Relaxed structures from a DFT study of the etch step (*O)3Si(NH2) + HF(g) + NH3(g) → (*O)2SiF(NH2) + *OH + NH3(g) (HF breaking the Si-O back bond, with NH3 as the proton's relay) on α-cristobalite SiO2(101) with 4.9 NH2 per nm²

They can include metastable forms, forms that only their symmetry keeps from distorting, and reference structures, such as a clean host or a free molecule. Many lattices were held, and may come from another functional. Learned potentials proposed many of the starting structures, and made any amorphous part.

A slab (1 F, 28 H, 9 N, 56 O and 32 Si atoms), relaxed in r2SCAN+rVV10 with the first 40 atoms held:
126
Lattice="12.8567 0 0 -2.0524 12.6918 0 0 0 25" pbc="T T F"
H 7.08 2.814 6
H 3.353 5.987 6
H -0.375 9.16 6
H 8.755 12.333 6
H 1.73 0.184 6.474
H 10.859 3.357 6.474
H 7.132 6.53 6.474
H 3.405 9.703 6.474
O 5.86 1.102 7.332
O 2.133 4.275 7.332
O 11.262 7.448 7.332
O 7.535 10.621 7.332
Si 6.589 2.542 7.355
Si 2.862 5.715 7.355
Si -0.866 8.888 7.355
Si 8.264 12.061 7.355
Si 2.254 0.295 7.843
O 9.267 0.518 7.774
Si 11.383 3.467 7.843
O 5.539 3.691 7.774
Si 7.656 6.64 7.843
O 1.812 6.864 7.774
Si 3.929 9.813 7.843
O 10.941 10.037 7.774
O 0 2.816 7.898
O 9.129 5.989 7.898
O 5.402 9.162 7.898
O 1.675 12.335 7.898
Si 5.232 0.017 8.345
O 2.383 1.84 8.29
Si 1.505 3.19 8.345
O 11.512 5.013 8.29
Si 10.634 6.363 8.345
O 7.785 8.186 8.29
Si 6.907 9.536 8.345
O 4.058 11.358 8.29
O 7.806 2.577 8.414
O 4.078 5.75 8.414
O 0.351 8.923 8.414
O 9.481 12.096 8.414
Si 5.378 4.894 8.846
Si 1.652 8.067 8.846
Si 9.101 1.718 8.851
O 10.409 2.67 8.868
O 6.683 5.847 8.868
O 2.954 9.022 8.867
Si 10.778 11.238 8.852
O -0.773 12.192 8.868
O 5.261 0.663 9.819
O 1.545 3.802 9.842
O 10.68 6.988 9.835
O 6.932 10.176 9.823
O 8.871 1.145 10.344
O 5.171 4.324 10.344
O 1.46 7.482 10.337
O 10.574 10.666 10.35
Si 4.691 0.425 11.304
O 0.184 2.116 11.327
Si 0.959 3.535 11.319
O 9.308 5.28 11.267
Si 10.062 6.714 11.298
O 5.575 8.5 11.32
Si 6.347 9.924 11.302
O 1.858 11.698 11.337
O 3.668 1.618 11.673
O -0.072 4.721 11.697
O 9.02 7.891 11.662
O 5.312 11.102 11.678
Si 9.468 1.286 11.84
Si 5.744 4.498 11.842
Si 2.022 7.66 11.842
O 10.941 0.629 11.894
O -0.22 10.179 11.948
Si -1.705 10.803 11.856
O 7.216 3.852 11.976
O 3.491 7.006 11.992
O 9.611 2.842 12.279
O 5.862 6.044 12.303
O 2.147 9.213 12.274
O -1.61 12.348 12.336
O 5.911 0.467 12.356
Si 12.441 1.028 12.369
O 2.131 3.571 12.432
Si 8.748 4.21 12.356
O 11.243 6.732 12.411
Si 5.012 7.425 12.391
O 7.566 9.938 12.361
Si 1.295 10.588 12.372
Si 3.459 2.731 12.842
Si -0.284 5.892 12.792
O 0.997 6.888 12.828
Si 8.849 9.047 12.794
Si 5.128 12.251 12.818
O 8.496 0.51 12.874
O 4.754 3.721 12.861
O 10.177 9.978 12.854
N 12.56 1.689 13.941
N 5.233 8.085 13.948
N 1.502 11.211 13.943
N 8.871 4.793 13.965
H 12.14 2.606 14.07
H 8.647 5.78 14.097
H 5.131 9.09 14.081
H 1.322 12.196 14.102
N -0.549 5.166 14.326
N 8.595 8.331 14.323
N 4.86 11.503 14.327
N 3.247 2.119 14.398
H 9.794 4.634 14.36
H 3.879 11.228 14.396
H 7.611 8.21 14.552
H 12.28 1.089 14.707
H 2.319 1.855 14.7
H 0.258 4.678 14.702
H 4.842 7.594 14.741
H 1.206 10.667 14.741
H 5.643 3.899 14.782
H 4.002 1.725 14.952
H 7.264 3.851 15.037
H -0.901 5.789 15.043
H 9.088 8.728 15.109
H 5.016 12.129 15.113
N 6.356 3.604 15.447
H 6.078 2.217 15.671
F 5.751 1.238 15.803
H 6.24 4.149 16.294

A slab (1 F, 28 H, 9 N, 56 O and 32 Si atoms), relaxed in r2SCAN+rVV10 with the first 40 atoms held:
126
Lattice="12.8567 0 0 -2.0524 12.6918 0 0 0 25" pbc="T T F"
H 7.08 2.814 6
H 3.353 5.987 6
H -0.375 9.16 6
H 8.755 12.333 6
H 1.73 0.184 6.474
H 10.859 3.357 6.474
H 7.132 6.53 6.474
H 3.405 9.703 6.474
O 5.86 1.102 7.332
O 2.133 4.275 7.332
O 11.262 7.448 7.332
O 7.535 10.621 7.332
Si 6.589 2.542 7.355
Si 2.862 5.715 7.355
Si -0.866 8.888 7.355
Si 8.264 12.061 7.355
Si 2.254 0.295 7.843
O 9.267 0.518 7.774
Si 11.383 3.467 7.843
O 5.539 3.691 7.774
Si 7.656 6.64 7.843
O 1.812 6.864 7.774
Si 3.929 9.813 7.843
O 10.941 10.037 7.774
O 0 2.816 7.898
O 9.129 5.989 7.898
O 5.402 9.162 7.898
O 1.675 12.335 7.898
Si 5.232 0.017 8.345
O 2.383 1.84 8.29
Si 1.505 3.19 8.345
O 11.512 5.013 8.29
Si 10.634 6.363 8.345
O 7.785 8.186 8.29
Si 6.907 9.536 8.345
O 4.058 11.358 8.29
O 7.806 2.577 8.414
O 4.078 5.75 8.414
O 0.351 8.923 8.414
O 9.481 12.096 8.414
Si 5.377 4.894 8.832
Si 1.654 8.068 8.847
Si 9.1 1.714 8.853
O 10.407 2.672 8.867
O 6.682 5.844 8.872
O 2.955 9.021 8.867
Si 10.778 11.239 8.851
O -0.773 12.193 8.868
O 5.298 0.651 9.824
O 1.539 3.83 9.83
O 10.68 6.994 9.832
O 6.902 10.165 9.827
O 8.867 1.139 10.339
O 5.154 4.279 10.31
O 1.478 7.484 10.343
O 10.584 10.665 10.35
Si 4.743 0.415 11.317
O 0.234 2.139 11.342
Si 0.977 3.571 11.315
O 9.332 5.289 11.284
Si 10.063 6.738 11.297
Si 6.312 10.06 11.333
O 1.917 11.68 11.341
O 5.517 8.632 11.45
O 3.698 1.626 11.619
O -0.063 4.741 11.719
O 9.008 7.904 11.652
O 5.366 11.299 11.672
O 10.98 0.647 11.836
Si 9.473 1.234 11.834
Si 5.755 4.502 11.781
Si 2.041 7.679 11.847
O 7.22 3.842 11.944
Si -1.707 10.814 11.857
O 3.504 7.017 12.031
O -0.221 10.189 11.97
O 5.893 6.061 12.158
O 9.607 2.813 12.262
Si 8.761 4.181 12.314
O 2.174 9.238 12.257
O 7.584 9.996 12.345
O -1.595 12.358 12.331
O 5.886 0.502 12.439
Si 12.46 1.04 12.352
O 2.185 3.642 12.393
O 11.249 6.768 12.403
Si 5.039 7.426 12.4
Si 1.29 10.604 12.369
Si 3.475 2.736 12.772
O 4.787 3.729 12.844
Si -0.281 5.93 12.794
O 1.003 6.92 12.835
Si 8.836 9.075 12.774
O 8.579 0.449 12.896
O 10.18 9.986 12.856
Si 5.095 12.301 13.06
H 4.146 10.196 13.518
N 12.559 1.693 13.936
N 1.309 11.276 13.941
N 8.819 4.731 13.958
N 5.326 7.869 14.024
N 4.681 10.898 14.014
H 12.073 2.574 14.072
H 8.58 5.717 14.081
N 3.235 2.088 14.332
H 5.877 3.28 14.274
N -0.581 5.218 14.332
N 8.595 8.329 14.298
H 5.301 8.86 14.257
H 2.23 11.435 14.333
H 9.751 4.611 14.352
H 3.657 1.174 14.466
H 2.243 1.984 14.538
H 7.614 8.122 14.483
F 6.968 0.493 14.623
H 0.703 10.86 14.635
H 12.313 1.062 14.689
H 6.868 1.987 14.74
H 7.487 3.629 14.674
H 0.2 4.698 14.716
H 4.919 7.311 14.762
N 6.657 3.021 14.899
H 4.329 11.044 14.948
H -0.908 5.865 15.041
H 8.996 8.802 15.096
H 6.368 3.155 15.862

A slab (1 F, 28 H, 9 N, 56 O and 32 Si atoms), relaxed in r2SCAN+rVV10 with the first 40 atoms held:
126
Lattice="12.8567 0 0 -2.0524 12.6918 0 0 0 25" pbc="T T F"
H 7.08 2.814 6
H 3.353 5.987 6
H -0.375 9.16 6
H 8.755 12.333 6
H 1.73 0.184 6.474
H 10.859 3.357 6.474
H 7.132 6.53 6.474
H 3.405 9.703 6.474
O 5.86 1.102 7.332
O 2.133 4.275 7.332
O 11.262 7.448 7.332
O 7.535 10.621 7.332
Si 6.589 2.542 7.355
Si 2.862 5.715 7.355
Si -0.866 8.888 7.355
Si 8.264 12.061 7.355
Si 2.254 0.295 7.843
O 9.267 0.518 7.774
Si 11.383 3.467 7.843
O 5.539 3.691 7.774
Si 7.656 6.64 7.843
O 1.812 6.864 7.774
Si 3.929 9.813 7.843
O 10.941 10.037 7.774
O 0 2.816 7.898
O 9.129 5.989 7.898
O 5.402 9.162 7.898
O 1.675 12.335 7.898
Si 5.232 0.017 8.345
O 2.383 1.84 8.29
Si 1.505 3.19 8.345
O 11.512 5.013 8.29
Si 10.634 6.363 8.345
O 7.785 8.186 8.29
Si 6.907 9.536 8.345
O 4.058 11.358 8.29
O 7.806 2.577 8.414
O 4.078 5.75 8.414
O 0.351 8.923 8.414
O 9.481 12.096 8.414
Si 5.38 4.897 8.834
Si 10.775 11.242 8.845
Si 9.098 1.71 8.859
O 10.406 2.669 8.867
O 6.686 5.846 8.87
Si 1.654 8.069 8.853
O 2.957 9.02 8.868
O -0.772 12.19 8.869
O 5.304 0.644 9.826
O 1.551 3.794 9.848
O 10.677 6.984 9.836
O 6.884 10.228 9.795
O 8.876 1.119 10.346
O 5.171 4.318 10.326
O 10.543 10.676 10.34
O 1.494 7.501 10.362
O 0.327 1.965 11.282
Si 1.05 3.408 11.331
O 9.47 5.17 11.292
Si 10.168 6.628 11.324
O 5.824 8.39 11.309
Si 6.473 9.882 11.315
O 2.165 11.501 11.34
Si 4.955 0.259 11.356
O -0.112 10.217 11.688
O 11.005 0.56 11.789
Si 9.515 1.196 11.833
O 3.835 1.349 11.84
O -0.01 4.511 11.846
Si 5.81 4.45 11.795
O 9.087 7.705 11.82
Si -1.631 10.746 11.799
O 7.285 3.781 11.855
O 3.617 7.019 11.925
Si 2.108 7.59 11.859
O 5.381 10.913 11.887
O 7.843 9.931 12.162
O 6.218 0.348 12.318
Si 12.482 0.943 12.331
O 9.686 2.757 12.276
Si 8.809 4.107 12.318
O 5.944 5.965 12.323
O 11.426 6.676 12.342
Si 1.352 10.514 12.318
O 2.286 3.426 12.378
Si 5.144 7.382 12.364
O 2.136 9.104 12.436
O -1.575 12.254 12.409
Si 3.6 2.595 12.823
O 4.857 3.628 12.811
Si -0.177 5.783 12.827
O 1.174 6.681 12.822
Si 8.986 8.997 12.801
O 10.39 9.817 12.825
O 8.609 0.482 12.943
Si 5.369 12.017 13.136
H 6.688 2.064 13.441
N 12.528 1.676 13.877
H 12.038 2.563 13.942
N 5.328 8.049 13.922
N 1.213 11.215 13.894
N 8.767 4.606 13.966
H 5.441 9.055 14.016
H 0.323 11.684 14.034
H 8.332 5.51 14.134
F 6.367 11.024 14.103
N 3.521 2.016 14.439
H 9.692 4.631 14.39
N -0.568 5.198 14.392
N 8.663 8.456 14.388
H 3.354 12.217 14.434
H 3.415 1.008 14.502
N 6.703 2.221 14.458
H 7.689 8.183 14.51
N 4.356 12.161 14.581
H 12.249 1.095 14.657
H 5.777 2.58 14.707
H 7.456 2.888 14.67
H 4.804 7.674 14.699
H 1.355 10.566 14.658
H 6.794 1.237 14.84
H 0.136 4.631 14.849
H -0.903 5.895 15.045
H 2.844 2.45 15.051
H 8.884 9.13 15.11
H 4.573 11.508 15.322

A slab (1 F, 28 H, 9 N, 56 O and 32 Si atoms), relaxed in r2SCAN+rVV10 with the first 40 atoms held:
126
Lattice="12.8567 0 0 -2.0524 12.6918 0 0 0 25" pbc="T T F"
H 7.08 2.814 6
H 3.353 5.987 6
H -0.375 9.16 6
H 8.755 12.333 6
H 1.73 0.184 6.474
H 10.859 3.357 6.474
H 7.132 6.53 6.474
H 3.405 9.703 6.474
O 5.86 1.102 7.332
O 2.133 4.275 7.332
O 11.262 7.448 7.332
O 7.535 10.621 7.332
Si 6.589 2.542 7.355
Si 2.862 5.715 7.355
Si -0.866 8.888 7.355
Si 8.264 12.061 7.355
Si 2.254 0.295 7.843
O 9.267 0.518 7.774
Si 11.383 3.467 7.843
O 5.539 3.691 7.774
Si 7.656 6.64 7.843
O 1.812 6.864 7.774
Si 3.929 9.813 7.843
O 10.941 10.037 7.774
O 0 2.816 7.898
O 9.129 5.989 7.898
O 5.402 9.162 7.898
O 1.675 12.335 7.898
Si 5.232 0.017 8.345
O 2.383 1.84 8.29
Si 1.505 3.19 8.345
O 11.512 5.013 8.29
Si 10.634 6.363 8.345
O 7.785 8.186 8.29
Si 6.907 9.536 8.345
O 4.058 11.358 8.29
O 7.806 2.577 8.414
O 4.078 5.75 8.414
O 0.351 8.923 8.414
O 9.481 12.096 8.414
Si 5.377 4.896 8.841
Si 1.651 8.067 8.845
Si 10.781 11.241 8.849
Si 9.096 1.711 8.86
O 10.408 2.663 8.868
O 6.683 5.847 8.869
O 2.955 9.02 8.87
O -0.771 12.194 8.868
O 5.305 0.649 9.824
O 1.562 3.8 9.843
O 10.698 6.995 9.831
O 6.865 10.224 9.806
O 5.156 4.326 10.334
O 1.454 7.472 10.334
O 8.852 1.124 10.351
O 10.608 10.662 10.35
O 9.561 5.096 11.212
O 0.419 1.953 11.308
Si 1.078 3.426 11.334
Si 10.216 6.57 11.309
O 5.84 8.351 11.297
Si 6.561 9.798 11.326
Si 4.915 0.38 11.363
O 2.329 11.547 11.474
O 11.054 0.617 11.662
O 3.718 1.409 11.749
Si 9.555 1.198 11.806
O 7.31 3.821 11.771
Si 5.815 4.424 11.802
O -0.015 4.505 11.826
O 3.627 6.978 11.79
Si 2.122 7.567 11.802
O 9.109 7.602 11.847
O -0.026 10.302 11.761
Si -1.576 10.742 11.818
O 7.959 9.853 12.115
O 5.58 10.829 12.103
O 6.181 0.613 12.329
Si 12.499 0.95 12.319
O 9.645 2.73 12.325
Si 8.82 4.118 12.28
O 11.461 6.66 12.34
Si 5.12 7.332 12.327
O 2.215 9.091 12.329
O 2.301 3.524 12.388
O 5.938 5.937 12.361
Si 1.456 10.526 12.37
O -1.625 12.233 12.449
Si 3.571 2.613 12.817
O 4.87 3.589 12.812
Si -0.14 5.77 12.824
O 1.207 6.679 12.802
Si 9.08 8.915 12.798
O 10.49 9.722 12.801
O 8.776 0.369 12.952
H 6.363 1.358 13.002
Si 5.884 11.755 13.401
N 12.449 1.676 13.864
H 11.959 2.562 13.924
N 8.789 4.738 13.873
N 5.217 8.006 13.895
H 8.426 5.679 13.992
H 4.834 8.937 14.021
N 1.323 11.148 13.965
H 3.127 0.934 14.336
H 7.201 3.115 14.347
N 3.446 1.901 14.364
N 6.738 2.209 14.416
H 9.681 4.682 14.356
N -0.503 5.174 14.389
N 8.724 8.431 14.394
F 6.916 10.975 14.362
H 3.831 12.469 14.387
H 7.731 8.247 14.527
H 0.528 10.82 14.499
H 2.165 11.049 14.523
N 4.585 11.812 14.506
H 12.17 1.086 14.637
H 4.933 7.419 14.668
H 5.826 2.346 14.844
H 0.193 4.57 14.809
H 7.301 1.636 15.034
H 2.944 2.397 15.088
H -0.802 5.86 15.07
H 9.008 9.089 15.108
H 4.822 11.661 15.475

A slab (1 F, 28 H, 9 N, 56 O and 32 Si atoms), relaxed in r2SCAN+rVV10 with the first 40 atoms held:
126
Lattice="12.8567 0 0 -2.0524 12.6918 0 0 0 25" pbc="T T F"
H 7.08 2.814 6
H 3.353 5.987 6
H -0.375 9.16 6
H 8.755 12.333 6
H 1.73 0.184 6.474
H 10.859 3.357 6.474
H 7.132 6.53 6.474
H 3.405 9.703 6.474
O 5.86 1.102 7.332
O 2.133 4.275 7.332
O 11.262 7.448 7.332
O 7.535 10.621 7.332
Si 6.589 2.542 7.355
Si 2.862 5.715 7.355
Si -0.866 8.888 7.355
Si 8.264 12.061 7.355
Si 2.254 0.295 7.843
O 9.267 0.518 7.774
Si 11.383 3.467 7.843
O 5.539 3.691 7.774
Si 7.656 6.64 7.843
O 1.812 6.864 7.774
Si 3.929 9.813 7.843
O 10.941 10.037 7.774
O 0 2.816 7.898
O 9.129 5.989 7.898
O 5.402 9.162 7.898
O 1.675 12.335 7.898
Si 5.232 0.017 8.345
O 2.383 1.84 8.29
Si 1.505 3.19 8.345
O 11.512 5.013 8.29
Si 10.634 6.363 8.345
O 7.785 8.186 8.29
Si 6.907 9.536 8.345
O 4.058 11.358 8.29
O 7.806 2.577 8.414
O 4.078 5.75 8.414
O 0.351 8.923 8.414
O 9.481 12.096 8.414
Si 9.109 1.722 8.848
Si 5.376 4.896 8.848
Si 1.646 8.065 8.849
O 10.411 2.676 8.866
O 6.681 5.846 8.868
O 2.955 9.015 8.867
Si 10.78 11.236 8.851
O -0.773 12.191 8.867
O 5.27 0.635 9.84
O 1.535 3.832 9.822
O 10.666 7.01 9.821
O 6.946 10.147 9.835
O 5.156 4.337 10.35
O 1.409 7.488 10.337
O 10.578 10.645 10.342
O 8.932 1.153 10.35
Si 4.653 0.372 11.307
O 0.208 2.121 11.298
Si 0.935 3.567 11.292
O 9.24 5.352 11.252
Si 10.043 6.76 11.287
O 5.491 8.535 11.334
Si 6.324 9.923 11.301
O 1.877 11.62 11.307
O 9.032 7.966 11.649
O 5.353 11.168 11.631
O 3.608 1.556 11.654
O -0.124 4.73 11.651
Si 1.96 7.653 11.847
Si 9.456 1.375 11.864
Si 5.696 4.524 11.86
Si -1.734 10.833 11.854
O 7.173 3.9 12.016
O 3.428 6.987 11.954
O -0.264 10.19 12.026
O 10.918 0.731 12.088
O -1.62 12.39 12.249
O 9.568 2.933 12.269
O 5.799 6.07 12.326
O 2.118 9.203 12.278
O 5.823 0.417 12.434
Si 12.467 1.087 12.395
O 2.143 3.621 12.367
Si 8.706 4.302 12.375
O 11.235 6.759 12.379
Si 4.927 7.437 12.387
O 7.497 9.928 12.411
Si 1.263 10.579 12.393
Si 3.414 2.703 12.786
Si -0.324 5.871 12.788
O 0.945 6.887 12.848
Si 8.824 9.084 12.812
Si 5.109 12.263 12.796
O 8.409 0.624 12.85
O 4.713 3.696 12.856
O 10.119 10.06 12.864
N -0.211 1.799 13.941
N 1.333 11.307 13.935
N 8.849 4.893 13.967
N 5.08 8.103 13.953
H 8.496 5.837 14.114
H 4.698 9.04 14.073
H 6.126 2.78 14.17
H 3.295 0.937 14.301
H 0.76 1.877 14.251
N 3.125 1.94 14.274
H -0.455 4.078 14.282
H 9.811 4.88 14.306
N -0.594 5.086 14.272
N 8.56 8.379 14.333
N 4.871 11.486 14.29
H 7.503 1.942 14.375
H 2.246 11.44 14.358
H 0.684 10.979 14.637
H 12.094 1.391 14.685
H 4.778 7.523 14.725
H 7.602 8.322 14.654
H 5.688 11.035 14.685
N 6.72 2.354 14.88
H 4.387 12.019 15.016
H 3.449 2.352 15.138
H -0.296 5.506 15.138
H 9.218 8.49 15.087
H 7.111 3.115 15.429
H 5.98 1.364 15.543
F 5.421 0.566 15.956

A slab (1 F, 28 H, 9 N, 56 O and 32 Si atoms), relaxed in r2SCAN+rVV10 with the first 40 atoms held:
126
Lattice="12.8567 0 0 -2.0524 12.6918 0 0 0 25" pbc="T T F"
H 7.08 2.814 6
H 3.353 5.987 6
H -0.375 9.16 6
H 8.755 12.333 6
H 1.73 0.184 6.474
H 10.859 3.357 6.474
H 7.132 6.53 6.474
H 3.405 9.703 6.474
O 5.86 1.102 7.332
O 2.133 4.275 7.332
O 11.262 7.448 7.332
O 7.535 10.621 7.332
Si 6.589 2.542 7.355
Si 2.862 5.715 7.355
Si -0.866 8.888 7.355
Si 8.264 12.061 7.355
Si 2.254 0.295 7.843
O 9.267 0.518 7.774
Si 11.383 3.467 7.843
O 5.539 3.691 7.774
Si 7.656 6.64 7.843
O 1.812 6.864 7.774
Si 3.929 9.813 7.843
O 10.941 10.037 7.774
O 0 2.816 7.898
O 9.129 5.989 7.898
O 5.402 9.162 7.898
O 1.675 12.335 7.898
Si 5.232 0.017 8.345
O 2.383 1.84 8.29
Si 1.505 3.19 8.345
O 11.512 5.013 8.29
Si 10.634 6.363 8.345
O 7.785 8.186 8.29
Si 6.907 9.536 8.345
O 4.058 11.358 8.29
O 7.806 2.577 8.414
O 4.078 5.75 8.414
O 0.351 8.923 8.414
O 9.481 12.096 8.414
Si 9.105 1.722 8.846
Si 5.373 4.892 8.848
Si 1.649 8.067 8.846
Si 10.78 11.237 8.847
O 10.41 2.674 8.868
O 6.681 5.844 8.869
O 2.955 9.02 8.867
O -0.774 12.194 8.867
O 5.286 0.655 9.824
O 1.511 3.808 9.836
O 10.685 6.998 9.83
O 6.941 10.161 9.834
O 8.908 1.147 10.345
O 5.138 4.322 10.342
O 1.445 7.495 10.339
O 10.587 10.634 10.331
Si 4.695 0.407 11.3
Si 0.959 3.576 11.335
O 9.331 5.287 11.26
Si 10.096 6.717 11.306
O 5.598 8.487 11.344
Si 6.378 9.905 11.32
O 1.888 11.67 11.32
O 0.199 2.151 11.403
O 3.66 1.589 11.655
O -0.063 4.76 11.724
O 9.06 7.894 11.696
O 5.356 11.096 11.709
Si 9.52 1.307 11.831
Si 5.755 4.456 11.828
Si 2.042 7.656 11.832
Si -1.663 10.782 11.823
O 10.985 0.655 11.936
O 7.234 3.817 11.852
O 3.509 6.981 11.915
O -0.183 10.141 11.918
O -1.539 12.336 12.249
O 9.618 2.856 12.301
Si 8.733 4.216 12.321
O 5.884 6.003 12.301
O 2.202 9.207 12.277
O 5.902 0.444 12.378
Si 12.506 1.006 12.408
O 2.2 3.623 12.371
O 11.27 6.721 12.415
Si 5.019 7.372 12.365
O 7.583 9.93 12.393
Si 1.322 10.568 12.363
Si 3.475 2.726 12.803
Si 8.887 9.062 12.822
O 10.216 9.991 12.839
Si 5.145 12.27 12.811
O 8.526 0.523 12.854
O 4.809 3.652 12.87
Si -0.243 5.919 12.859
O 1.043 6.911 12.854
N 8.708 4.803 13.926
N 1.496 11.221 13.931
N -0.164 1.49 14.03
H 8.372 5.753 14.046
N 5.178 7.995 13.954
H 4.765 8.91 14.099
H 1.296 12.212 14.055
N 3.199 1.998 14.319
H 12.106 2.235 14.405
N -0.389 5.381 14.449
N 8.599 8.498 14.391
N 4.87 11.742 14.402
H 9.553 4.664 14.474
H 2.22 1.936 14.587
H 7.659 8.208 14.628
H 3.918 11.458 14.612
H 12.685 0.723 14.692
H 8.529 1.424 14.686
H 11.843 4.639 14.745
H 4.892 7.383 14.708
H 1.114 10.696 14.707
H 9.313 8.044 14.939
H 5.553 11.166 14.873
H 0.433 5.41 15.033
H 3.782 2.248 15.102
H 8.043 2.954 15.053
N 8.604 2.166 15.384
F 10.784 3.215 15.449
H 9.803 2.668 15.454
H 8.225 1.824 16.259

A slab (1 F, 28 H, 9 N, 56 O and 32 Si atoms), relaxed in r2SCAN+rVV10 with the first 40 atoms held:
126
Lattice="12.8567 0 0 -2.0524 12.6918 0 0 0 25" pbc="T T F"
H 7.08 2.814 6
H 3.353 5.987 6
H -0.375 9.16 6
H 8.755 12.333 6
H 1.73 0.184 6.474
H 10.859 3.357 6.474
H 7.132 6.53 6.474
H 3.405 9.703 6.474
O 5.86 1.102 7.332
O 2.133 4.275 7.332
O 11.262 7.448 7.332
O 7.535 10.621 7.332
Si 6.589 2.542 7.355
Si 2.862 5.715 7.355
Si -0.866 8.888 7.355
Si 8.264 12.061 7.355
Si 2.254 0.295 7.843
O 9.267 0.518 7.774
Si 11.383 3.467 7.843
O 5.539 3.691 7.774
Si 7.656 6.64 7.843
O 1.812 6.864 7.774
Si 3.929 9.813 7.843
O 10.941 10.037 7.774
O 0 2.816 7.898
O 9.129 5.989 7.898
O 5.402 9.162 7.898
O 1.675 12.335 7.898
Si 5.232 0.017 8.345
O 2.383 1.84 8.29
Si 1.505 3.19 8.345
O 11.512 5.013 8.29
Si 10.634 6.363 8.345
O 7.785 8.186 8.29
Si 6.907 9.536 8.345
O 4.058 11.358 8.29
O 7.806 2.577 8.414
O 4.078 5.75 8.414
O 0.351 8.923 8.414
O 9.481 12.096 8.414
Si 9.105 1.721 8.849
O 10.41 2.674 8.867
Si 5.378 4.892 8.853
O 6.68 5.849 8.868
Si 1.647 8.066 8.85
O 2.955 9.018 8.868
Si 10.78 11.238 8.852
O -0.772 12.193 8.867
O 5.259 0.656 9.825
O 1.541 3.837 9.817
O 10.665 7.002 9.823
O 6.927 10.166 9.832
O 8.906 1.145 10.344
O 1.428 7.499 10.347
O 5.193 4.316 10.356
O 10.584 10.671 10.353
Si 4.662 0.418 11.299
O 0.196 2.171 11.332
Si 0.944 3.604 11.292
O 9.25 5.359 11.305
Si 10.055 6.764 11.295
O 5.553 8.511 11.338
Si 6.34 9.926 11.311
O 1.863 11.677 11.341
O -0.094 4.789 11.633
O 9.046 7.977 11.641
O 3.62 1.6 11.653
O 5.313 11.117 11.69
Si 9.491 1.332 11.842
Si 5.758 4.48 11.865
O 3.475 6.999 11.942
Si 2 7.652 11.851
Si -1.705 10.843 11.86
O 10.96 0.678 11.961
O 7.227 3.839 12.03
O -0.23 10.196 11.986
O 9.608 2.885 12.265
O 5.848 6.034 12.308
O 2.132 9.202 12.307
O -1.587 12.395 12.299
O 5.872 0.473 12.372
Si 12.475 1.085 12.388
O 2.164 3.656 12.353
Si 8.765 4.264 12.404
O 11.259 6.781 12.374
Si 4.987 7.402 12.372
O 7.535 9.953 12.397
Si 1.292 10.587 12.396
O 8.489 0.547 12.846
Si 3.434 2.748 12.788
Si -0.298 5.909 12.796
Si 8.853 9.095 12.804
Si 5.123 12.297 12.791
O 4.766 3.676 12.876
O 1.013 6.868 12.868
O 10.157 10.058 12.869
N -0.179 1.741 13.95
N 9.033 4.903 13.943
N 5.157 8.041 13.953
N 1.519 11.236 13.961
H -0.363 2.738 14.062
H 8.803 5.872 14.136
H 4.758 8.962 14.095
H 1.348 12.232 14.091
H 6.548 2.535 14.23
N 3.153 2.008 14.304
N -0.536 5.159 14.304
N 8.606 8.371 14.322
N 4.809 11.77 14.382
H 2.161 1.819 14.459
H 3.876 11.399 14.548
H 11.348 5.015 14.561
H 7.644 8.258 14.619
H 12.26 1.242 14.725
H 4.882 7.439 14.718
H 1.13 10.724 14.742
H 8.975 4.31 14.771
H 5.521 11.289 14.912
H 6.738 1.134 15.06
H 3.53 2.47 15.119
H 0.019 5.444 15.096
H 9.224 8.57 15.093
N 6.752 2.154 15.152
H 8.022 2.621 15.701
H 5.98 2.417 15.756
F 8.905 2.987 16.077
